Relaxed structures from a DFT study of one Zn atom on free-standing monolayer 1T-PtSe2 with one Se vacancy in the upper face

They can include metastable forms and reference structures, such as a clean host or a free molecule. Learned potentials proposed many of the starting structures, and made any amorphous part.

A slab (Pt16Se31Zn), relaxed in r2SCAN+rVV10:
48
Lattice="14.737 0 0 -7.3685 12.7626 0 0 0 17" pbc="T T F"
Zn 7.367 10.143 6.815
Se 7.367 7.839 6.946
Se -3.678 8.527 7.44
Se 3.675 8.527 7.44
Se -5.526 11.756 7.45
Se 7.367 2.096 7.517
Se -0.002 2.173 7.493
Se 3.734 2.181 7.511
Se 11 2.181 7.511
Se 5.488 5.214 7.479
Se 9.245 5.214 7.479
Se -1.853 5.329 7.524
Se 1.849 5.329 7.524
Se -0.002 8.52 7.501
Se -1.852 11.709 7.512
Se 1.849 11.709 7.513
Se 5.523 11.756 7.45
Pt 5.548 7.428 8.68
Pt 9.186 7.428 8.68
Pt 1.784 1.102 8.776
Pt 12.949 1.102 8.776
Pt 7.367 4.22 8.821
Pt -0.002 4.284 8.842
Pt -1.854 7.47 8.818
Pt 1.851 7.47 8.818
Pt -3.719 10.632 8.796
Pt -0.002 10.649 8.834
Pt 3.715 10.632 8.796
Pt 5.488 1.055 8.862
Pt 9.245 1.055 8.862
Pt 3.672 4.255 8.876
Pt 11.061 4.255 8.877
Pt 7.367 10.971 9.093
Se 7.367 6.397 10.045
Se 3.744 6.46 10.123
Se 10.99 6.46 10.124
Se -1.884 9.603 10.131
Se 1.881 9.603 10.131
Se 5.612 9.604 10.072
Se 9.122 9.605 10.073
Se -3.78 12.761 10.143
Se 3.776 12.761 10.143
Se 7.367 0.002 10.168
Se -1.801 3.147 10.162
Se 1.798 3.147 10.161
Se 5.526 3.186 10.185
Se 9.208 3.186 10.185
Se -0.002 6.423 10.161

A slab (Pt16Se31Zn), relaxed in r2SCAN+rVV10:
48
Lattice="14.737 0 0 -7.3685 12.7626 0 0 0 17" pbc="T T F"
Se 3.809 2.201 7.129
Se 10.924 2.202 7.128
Se 7.366 8.361 7.125
Se -0.002 2.113 7.247
Se 7.366 2.133 7.206
Se -1.842 5.316 7.221
Se 1.838 5.316 7.221
Se 5.528 5.315 7.206
Se 9.204 5.316 7.206
Se -3.687 8.512 7.22
Se -0.002 8.509 7.22
Se 3.683 8.512 7.22
Se -5.542 11.709 7.246
Se -1.847 11.699 7.221
Se 1.843 11.699 7.22
Se 5.538 11.708 7.245
Pt 1.88 1.087 8.547
Pt 5.528 1.07 8.536
Pt 9.205 1.07 8.535
Pt 12.853 1.087 8.546
Pt 3.688 4.256 8.536
Pt 7.366 4.255 8.533
Pt 11.044 4.256 8.536
Pt -1.844 7.446 8.546
Pt 1.84 7.446 8.546
Pt 5.527 7.44 8.535
Pt 9.205 7.44 8.535
Pt -0.002 10.636 8.546
Pt 7.367 10.592 8.545
Pt -0.002 4.253 8.553
Pt -3.688 10.638 8.552
Pt 3.684 10.638 8.552
Zn -0.002 0.001 9.682
Se 3.681 0.008 9.871
Se 7.367 0 9.874
Se 11.052 0.008 9.87
Se 1.846 3.187 9.872
Se 5.528 3.194 9.867
Se 9.205 3.194 9.866
Se 12.887 3.187 9.871
Se -3.686 6.383 9.874
Se -0.002 6.383 9.875
Se 3.682 6.383 9.874
Se 7.366 6.378 9.866
Se -1.843 9.573 9.874
Se 1.839 9.573 9.874
Se 5.532 9.57 9.869
Se 9.201 9.57 9.869

A slab (Pt16Se31Zn), relaxed in r2SCAN+rVV10:
48
Lattice="14.737 0 0 -7.3685 12.7626 0 0 0 17" pbc="T T F"
Se -5.36 11.741 6.933
Se 5.356 11.741 6.931
Se -0.002 2.154 6.987
Se 3.778 2.214 7.022
Se 10.953 2.214 7.021
Se -1.85 11.747 7.019
Se 1.845 11.747 7.019
Se 7.367 2.208 7.096
Se -1.854 5.325 7.092
Se 1.85 5.325 7.092
Se -0.002 8.505 7.067
Se 5.56 5.39 7.211
Se 9.173 5.39 7.212
Se -3.709 8.481 7.169
Se 3.705 8.481 7.168
Se 7.367 8.749 7.712
Pt 1.852 1.089 8.258
Pt 12.881 1.089 8.257
Pt -0.002 10.664 8.345
Zn 7.365 11.931 8.311
Pt 5.513 1.092 8.395
Pt 9.219 1.092 8.395
Pt -0.002 4.244 8.381
Pt 3.671 4.252 8.442
Pt 11.062 4.252 8.442
Pt -1.826 7.441 8.434
Pt 1.823 7.441 8.434
Pt -3.631 10.657 8.403
Pt 3.627 10.657 8.401
Pt 7.366 4.274 8.517
Pt 5.464 7.448 8.637
Pt 9.269 7.447 8.638
Se 3.634 0.041 9.67
Se 7.366 0.007 9.696
Se 11.099 0.041 9.669
Se 1.8 3.11 9.68
Se 12.932 3.11 9.679
Se -0.002 6.359 9.749
Se -1.787 9.6 9.723
Se 1.783 9.601 9.722
Se 5.504 3.179 9.786
Se 9.229 3.179 9.787
Se -3.591 6.327 9.823
Se 3.587 6.328 9.823
Pt 7.367 9.93 9.794
Se 7.366 6.353 9.954
Se -5.059 9.521 10.069
Se 5.057 9.523 10.066

A slab (Pt16Se31Zn), relaxed in r2SCAN+rVV10:
48
Lattice="14.737 0 0 -7.3685 12.7626 0 0 0 17" pbc="T T F"
Se 7.393 7.958 6.908
Se 5.18 11.864 6.941
Zn 6.845 10.2 7.004
Se 3.679 8.493 7.307
Se 0.053 2.109 7.368
Se 7.36 2.12 7.408
Se 11.012 2.176 7.363
Se 9.267 5.229 7.391
Se -1.838 5.3 7.406
Se 1.86 5.309 7.416
Se 5.514 5.272 7.406
Se -3.66 8.531 7.354
Se -0.001 8.508 7.392
Se -1.865 11.707 7.436
Se 1.782 11.705 7.353
Se 3.719 2.172 7.457
Se -5.572 11.753 7.486
Pt 12.983 0.966 8.579
Pt 9.2 7.44 8.594
Pt 5.565 7.467 8.608
Pt 3.673 10.644 8.585
Pt 1.854 1.098 8.703
Pt 9.246 1.051 8.714
Pt 0.011 4.234 8.713
Pt 7.383 4.239 8.727
Pt -1.84 7.445 8.709
Pt 1.856 7.453 8.7
Pt -3.706 10.627 8.735
Pt -0.008 10.638 8.728
Pt 5.51 1.064 8.77
Pt 11.084 4.227 8.762
Pt 3.696 4.271 8.777
Pt 7.417 11.199 9.154
Se 9.075 9.611 9.919
Se 3.773 12.729 9.944
Se 12.962 3.032 9.997
Se 0.008 6.381 10.038
Se 7.383 6.415 9.967
Se 11.016 6.431 10.025
Se 3.75 6.478 10.026
Se 1.901 9.597 9.998
Se 5.563 9.723 9.961
Se 7.39 -0.001 10.052
Se 1.817 3.17 10.079
Se 5.549 3.202 10.092
Se 9.227 3.167 10.063
Se -1.864 9.563 10.05
Se -3.729 12.756 10.092

A slab (Pt16Se31Zn), relaxed in r2SCAN+rVV10:
48
Lattice="14.737 0 0 -7.3685 12.7626 0 0 0 17" pbc="T T F"
Se 7.366 8.136 6.972
Se -5.299 11.826 6.971
Se 5.294 11.826 6.971
Zn 7.366 10.53 7.055
Se -0.002 2.114 7.247
Se -1.86 5.303 7.339
Se 1.856 5.303 7.339
Se -3.702 8.498 7.279
Se -0.002 8.505 7.329
Se 3.698 8.498 7.28
Se -1.839 11.684 7.346
Se 1.835 11.684 7.346
Se 3.691 2.137 7.364
Se 7.366 2.105 7.384
Se 11.041 2.136 7.364
Se 5.502 5.272 7.378
Se 9.23 5.272 7.377
Pt 1.726 0.984 8.564
Pt 13.006 0.984 8.564
Pt -0.002 4.225 8.621
Pt -1.859 7.444 8.636
Pt 1.855 7.444 8.636
Pt 5.565 7.474 8.592
Pt 9.168 7.473 8.591
Pt -3.746 10.628 8.577
Pt 3.741 10.629 8.577
Pt 5.479 1.036 8.697
Pt 9.253 1.036 8.697
Pt 3.669 4.232 8.708
Pt 7.366 4.231 8.698
Pt 11.064 4.232 8.707
Pt -0.002 10.628 8.672
Pt 7.368 11.332 9.398
Se 5.647 9.697 9.904
Se 9.086 9.695 9.904
Se -3.812 12.721 9.942
Se 3.807 12.721 9.942
Se 1.77 3.066 9.953
Se 12.963 3.067 9.953
Se 5.513 3.166 10.029
Se 9.22 3.166 10.029
Se -0.002 6.37 9.959
Se 3.718 6.431 9.979
Se 7.367 6.409 9.956
Se 11.015 6.431 9.978
Se -1.913 9.575 9.959
Se 1.909 9.575 9.959
Se -0.002 12.749 9.999

A slab (Pt16Se31Zn), relaxed in r2SCAN+rVV10:
48
Lattice="14.737 0 0 -7.3685 12.7626 0 0 0 17" pbc="T T F"
Zn 14.735 0.001 6.392
Se -0.002 2.153 7.769
Se -5.507 11.688 7.769
Se 5.503 11.688 7.769
Se 7.366 2.139 7.942
Se 3.734 2.158 7.891
Se 10.999 2.158 7.89
Se -1.838 5.32 7.929
Se 1.834 5.32 7.93
Se 5.533 5.314 7.942
Se 9.199 5.314 7.942
Se -3.682 8.514 7.929
Se -0.002 8.51 7.912
Se 3.678 8.514 7.929
Se 7.366 8.45 7.891
Se -1.846 11.695 7.929
Se 1.842 11.694 7.929
Pt 1.811 1.048 9.072
Pt 12.922 1.048 9.071
Pt 7.366 10.671 9.071
Pt -1.844 7.446 9.24
Pt 1.84 7.446 9.24
Pt -0.002 10.636 9.24
Pt 5.502 1.063 9.253
Pt 9.23 1.063 9.253
Pt 3.67 4.237 9.254
Pt 11.063 4.237 9.253
Pt -0.002 4.268 9.256
Pt 7.366 4.255 9.28
Pt 5.534 7.466 9.254
Pt 9.199 7.466 9.253
Pt -3.675 10.63 9.255
Pt 3.671 10.63 9.255
Se 3.575 0.02 10.51
Se 11.158 0.02 10.509
Se 1.802 3.089 10.51
Se 12.93 3.089 10.509
Se 5.594 9.657 10.51
Se 9.139 9.657 10.509
Se 7.367 0.002 10.565
Se 5.514 3.186 10.597
Se 9.219 3.186 10.597
Se 3.683 6.382 10.566
Se 7.366 6.394 10.597
Se 11.05 6.382 10.565
Se -0.002 6.462 10.608
Se -1.776 9.534 10.608
Se 1.771 9.534 10.608
